Relaxed structures: PbMn2I6

Sheets with different numbers of layers were taken from layered PbMn2I6, stacked as in the bulk. Each sheet stands free in vacuum, and its atoms and in-plane lattice relaxed.

PbMn2I6 (C2/m), spin-polarized, relaxed in HSE06+D3 (VASP):
{"group": "C2/m", "cell": {"a": 18.671, "b": 4.27, "c": 8.894, "beta": 103.15}, "sites": [["I", "4i", 0.0095, 0.5, 0.2718], ["I", "4i", 0.1703, 0, 0.5693], ["I", "4i", 0.1759, 0, 0.1162], ["Mn", "4i", 0.17, 0.5, 0.3413], ["Pb", "2a", 0, 0, 0]]}

A sheet of PbMn2I6 (C2/m), 1 layer, spin-polarized, relaxed in HSE06+D3 (VASP):
9
Lattice="4.2659 0 0 -2.133 11.3368 0 0 0 16.6875" pbc="T T F"
I 0 9.776 6.524
I 0 2.735 6.654
I 2.133 6.265 6.713
Pb 0 0 8.344
Mn 0 7.476 8.334
Mn 2.133 3.86 8.353
I 0 5.072 9.974
I 2.133 8.602 10.034
I 2.133 1.561 10.163

A sheet of PbMn2I6 (C2/m), 1 layer, spin-polarized, relaxed in rVV10 (our DFT code):
9
Lattice="4.2561 0 0 -2.128 11.3645 0 0 0 16.6875" pbc="T T F"
I 0 9.77 6.482
I 0 2.757 6.63
I 2.128 6.274 6.699
Pb 0 0 8.344
Mn 0 7.496 8.331
Mn 2.128 3.868 8.357
I 0 5.091 9.988
I 2.128 8.607 10.058
I 2.128 1.595 10.205

A sheet of PbMn2I6 (C2/m), 1 layer, spin-polarized, relaxed in r2SCAN+D3(BJ) (our DFT code):
9
Lattice="4.239 0 0 -2.1195 11.3054 0 0 0 16.6875" pbc="T T F"
I 0 9.738 6.513
I 0 2.732 6.653
I 2.12 6.243 6.712
Pb 0 0 8.344
Mn 0 7.454 8.331
Mn 2.12 3.851 8.357
I 0 5.063 9.975
I 2.12 8.574 10.034
I 2.12 1.567 10.174

A sheet of PbMn2I6 (C2/m), 1 layer, spin-polarized, relaxed in r2SCAN+rVV10 (our DFT code):
9
Lattice="4.2259 0 0 -2.113 11.2787 0 0 0 16.6875" pbc="T T F"
I 0 9.715 6.513
I 0 2.725 6.655
I 2.113 6.228 6.713
Pb 0 0 8.344
Mn 0 7.438 8.329
Mn 2.113 3.841 8.358
I 0 5.051 9.975
I 2.113 8.554 10.032
I 2.113 1.563 10.175

A sheet of PbMn2I6 (C2/m), 2 layers, spin-polarized, relaxed in HSE06+D3 (VASP):
18
Lattice="4.267 0 0 -2.1335 11.3345 0 0 0 23.5736" pbc="T T F"
I 0 9.829 6.379
I 0 2.812 6.524
I 2.134 6.329 6.593
Pb 0 0.063 8.188
Mn 2.134 3.93 8.231
Mn 0 7.544 8.21
I 0 5.141 9.855
I 2.134 8.677 9.895
I 2.133 1.612 10.004
I 2.134 3.808 13.569
I 0 0.28 13.719
I 0 8.078 13.679
Mn 2.134 1.491 15.343
Pb 0 5.358 15.385
Mn 2.134 9.211 15.363
I 0 2.609 17.049
I 0 10.426 16.981
I 2.134 6.926 17.195

A sheet of PbMn2I6 (C2/m), 2 layers, spin-polarized, relaxed in rVV10 (our DFT code):
18
Lattice="4.2602 0 0 -2.1301 11.3592 0 0 0 23.5736" pbc="T T F"
I 0 9.774 6.446
I 0 2.821 6.633
I 2.13 6.306 6.726
Pb 0 0.028 8.284
Mn 0 7.535 8.345
Mn 2.13 3.905 8.378
I 0 5.135 10.022
I 2.13 8.669 10.051
I 2.13 1.593 10.158
I 2.13 3.839 13.415
I 0 8.122 13.523
I 0 0.298 13.552
Mn 2.13 1.527 15.195
Mn 2.13 9.257 15.228
Pb 0 5.404 15.289
I 0 10.486 16.848
I 0 2.612 16.941
I 2.13 7.017 17.127

A sheet of PbMn2I6 (C2/m), 2 layers, spin-polarized, relaxed in r2SCAN+D3(BJ) (our DFT code):
18
Lattice="4.238 0 0 -2.119 11.2963 0 0 0 23.5736" pbc="T T F"
I 0 9.773 6.441
I 0 2.813 6.61
I 2.119 6.299 6.687
Pb 0 0.057 8.256
Mn 2.119 3.913 8.328
Mn 0 7.515 8.298
I 0 5.127 9.954
I 2.119 8.65 9.982
I 2.119 1.602 10.091
I 2.119 3.8 13.482
I 0 0.275 13.619
I 0 8.048 13.591
Mn 2.119 1.489 15.246
Pb 0 5.345 15.318
Mn 2.119 9.183 15.276
I 0 10.399 16.887
I 0 2.59 16.964
I 2.119 6.925 17.132

A sheet of PbMn2I6 (C2/m), 2 layers, spin-polarized, relaxed in r2SCAN+rVV10 (our DFT code):
18
Lattice="4.226 0 0 -2.113 11.2705 0 0 0 23.5736" pbc="T T F"
I 0 9.754 6.448
I 0 2.814 6.622
I 2.113 6.291 6.7
Pb 0 0.062 8.262
Mn 2.113 3.908 8.341
Mn 0 7.506 8.307
I 0 5.122 9.969
I 2.113 8.64 9.994
I 2.113 1.601 10.104
I 2.113 3.789 13.47
I 0 0.268 13.605
I 0 8.02 13.579
Mn 2.113 1.482 15.233
Pb 0 5.328 15.311
Mn 2.113 9.154 15.266
I 0 10.37 16.874
I 0 2.576 16.952
I 2.113 6.906 17.126
